Relaxed surfaces of CuTiF6 (P-1)

Miller indices refer to the conventional cell with roughly a = 5.0 Å, b = 5.1 Å, c = 5.3 Å, alpha = 62.5°, beta = 89.8°, gamma = 61.6°. A slab's termination, or an adsorbate's site, needn't be the most stable one. Unless it was free, the lattice is the bulk crystal's, which may come from another functional.

A (010) slab (6 Cu, 36 F and 6 Ti atoms), relaxed in r2SCAN+rVV10:
48
Lattice="5.2638 0 0 -0.068 9.7314 0 0 0 25.5943" pbc="T T F"
F 0.224 4.059 7.373
F 0.19 8.925 7.373
F 1.955 0.875 8.481
F 4.579 1.399 8.546
F 1.921 5.741 8.481
F 4.545 6.264 8.546
Ti 0.363 4.765 8.992
Ti 0.329 9.631 8.992
Cu 3.017 2.309 9.122
Cu 2.983 7.174 9.122
F 1.45 3.283 9.522
F 4.048 3.844 9.548
F 1.416 8.149 9.522
F 4.014 8.709 9.548
F 0.593 0.523 10.732
F 0.559 5.389 10.732
F 3.241 1.53 11.102
F 3.207 6.396 11.102
F 4.994 3.125 12.271
F 2.379 3.706 12.302
F 4.96 7.991 12.271
F 2.345 8.572 12.303
Ti 3.423 2.211 12.797
Cu 0.774 4.644 12.797
Ti 3.389 7.077 12.797
Cu 0.74 9.51 12.797
F 4.467 0.716 13.292
F 1.852 1.297 13.323
F 4.433 5.582 13.292
F 1.818 6.162 13.323
F 3.605 2.892 14.492
F 3.571 7.758 14.492
F 0.989 3.899 14.862
F 0.955 8.765 14.862
F 2.798 0.578 16.046
F 2.764 5.444 16.046
F 0.133 1.139 16.072
F 0.099 6.005 16.072
Cu 3.829 2.113 16.472
Cu 3.795 6.979 16.472
Ti 1.185 4.523 16.602
Ti 1.151 9.389 16.602
F 2.267 3.024 17.048
F 2.233 7.889 17.048
F 4.891 3.547 17.114
F 4.857 8.413 17.114
F 1.358 0.363 18.222
F 1.324 5.229 18.222

A (010) slab (10 Cu, 60 F and 10 Ti atoms), relaxed in r2SCAN+rVV10 with the first 28 atoms held:
80
Lattice="5.2638 0 0 -0.068 9.7314 0 0 0 33.0822" pbc="T T F"
F 4.463 0.706 13.281
F 1.846 1.3 13.319
F 4.429 5.571 13.281
F 1.812 6.166 13.319
F 3.609 2.866 14.5
F 3.575 7.731 14.5
F 0.992 3.878 14.838
F 0.958 8.744 14.838
F 2.79 0.578 16.019
F 2.756 5.444 16.019
F 0.173 1.173 16.057
F 0.139 6.039 16.057
Cu 3.827 2.1 16.541
Ti 1.178 4.533 16.541
Cu 3.793 6.966 16.541
Ti 1.144 9.399 16.541
F 2.218 3.028 17.025
F 2.184 7.893 17.025
F 4.865 3.622 17.063
F 4.831 8.488 17.063
F 1.399 0.322 18.244
F 1.365 5.188 18.244
F 4.045 1.335 18.582
F 4.011 6.2 18.582
F 0.545 2.9 19.763
F 3.192 3.495 19.801
F 0.511 7.766 19.763
F 3.158 8.36 19.801
F 0.218 4.059 7.363
F 0.184 8.925 7.363
F 1.95 0.869 8.475
F 4.573 1.395 8.542
F 1.916 5.734 8.475
F 4.539 6.26 8.542
Ti 0.356 4.759 8.983
Ti 0.322 9.625 8.983
Cu 3.01 2.3 9.125
Cu 2.976 7.166 9.125
F 1.442 3.278 9.518
F 4.043 3.838 9.543
F 1.408 8.144 9.518
F 4.009 8.703 9.543
F 0.588 0.525 10.723
F 0.554 5.39 10.723
F 3.234 1.533 11.104
F 3.2 6.399 11.104
F 4.994 3.121 12.269
F 2.382 3.71 12.307
F 4.96 7.987 12.269
F 2.348 8.576 12.307
Ti 3.423 2.211 12.805
Cu 0.771 4.652 12.768
Ti 3.389 7.077 12.805
Cu 0.737 9.518 12.768
Ti 4.231 1.989 20.278
Cu 1.585 4.414 20.314
Ti 4.197 6.855 20.278
Cu 1.551 9.28 20.315
F 0.009 0.49 20.775
F 2.66 1.079 20.814
F -0.025 5.356 20.775
F 2.626 5.945 20.813
F 4.42 2.667 21.978
F 4.386 7.533 21.978
F 1.802 3.676 22.36
F 1.768 8.541 22.36
F 3.611 0.363 23.539
F 3.577 5.228 23.539
F 0.948 0.922 23.564
F 0.914 5.788 23.564
Cu 4.644 1.9 23.957
Cu 4.61 6.766 23.957
Ti 2.001 4.307 24.099
Ti 1.967 9.172 24.099
F 3.081 2.806 24.54
F 3.047 7.672 24.54
F 0.44 3.332 24.607
F 0.406 8.197 24.607
F 2.172 0.142 25.719
F 2.138 5.007 25.719
